Relaxed structures: I41/a CaMoO4(001) on Fd-3m C(100)

2 cells of CaMoO4(001) on 9 of C(100), with [110] along [011]; the film is strained by +2.5% and +2.5% in the plane and −1.8% along its normal. The learned potential PET-MAD placed the film on the substrate, for up to three pairs of terminations. DFT then relaxed up to 6 Å on each side of the interface, with the rest of the substrate held and the rest of the film rigid, and the same atoms of each slab alone.

The strained slab of I41/a CaMoO4(001) alone (14 Ca, 14 Mo and 56 O atoms), relaxed in r2SCAN+rVV10:
84
Lattice="7.5494 0 0 0 7.5494 0 0 0 32" pbc="T T F"
O 0.38 1.825 6.749
O 3.239 2.229 6.748
O 4.154 5.6 6.749
O 7.013 6.004 6.748
Mo 1.81 2.027 7.729
Mo 5.584 5.801 7.729
Ca 5.585 2.026 7.789
Ca 1.811 5.801 7.789
O 2.099 0.46 8.611
O 1.521 3.593 8.612
O 5.874 4.235 8.611
O 5.296 7.368 8.612
O 7.182 1.631 9.501
O 3.989 2.421 9.499
O 3.407 5.406 9.501
O 0.215 6.196 9.498
Ca 3.7 0.139 10.422
Mo 7.476 0.139 10.44
Mo 3.702 3.913 10.44
Ca 7.475 3.913 10.422
O 1.381 0.465 11.408
O 2.251 3.587 11.412
O 5.156 4.24 11.408
O 6.025 7.362 11.412
O 4.138 1.7 12.246
O 0.363 5.474 12.246
O 7.045 2.352 12.252
O 3.271 6.126 12.252
Ca 1.816 2.022 13.225
Mo 5.59 2.023 13.225
Mo 1.816 5.798 13.225
Ca 5.59 5.797 13.225
O 5.911 0.57 14.203
O 5.26 3.477 14.198
O 2.137 4.344 14.203
O 1.485 7.252 14.198
O 3.373 1.589 15.026
O 0.252 2.458 15.021
O 7.148 5.364 15.026
O 4.027 6.233 15.021
Mo 3.703 0.135 16
Ca 7.477 0.137 15.998
Ca 3.702 3.911 15.998
Mo 7.478 3.91 16
O 5.158 0.464 16.974
O 6.024 3.588 16.98
O 1.383 4.239 16.974
O 2.25 7.363 16.98
O 0.363 1.7 17.794
O 3.271 2.352 17.8
O 4.138 5.474 17.794
O 7.045 6.126 17.8
Mo 1.816 2.023 18.773
Ca 5.59 2.022 18.773
Ca 1.816 5.797 18.773
Mo 5.59 5.798 18.773
O 1.485 3.477 19.747
O 5.26 7.252 19.747
O 2.137 0.57 19.751
O 5.911 4.344 19.751
O 7.145 1.59 20.597
O 4.032 2.457 20.595
O 3.37 5.365 20.597
O 0.258 6.231 20.595
Ca 3.701 0.135 21.586
Mo 7.477 0.136 21.562
Mo 3.703 3.91 21.562
Ca 7.476 3.909 21.586
O 1.42 0.432 22.502
O 2.211 3.616 22.502
O 5.194 4.207 22.502
O 5.985 7.39 22.502
O 4.025 1.735 23.407
O 7.153 2.311 23.41
O 0.25 5.51 23.407
O 3.378 6.086 23.41
Ca 1.813 2.019 24.22
Ca 5.588 5.794 24.22
Mo 5.589 2.017 24.293
Mo 1.814 5.792 24.293
O 5.789 0.577 25.262
O 5.389 3.454 25.266
O 2.014 4.352 25.262
O 1.614 7.228 25.266
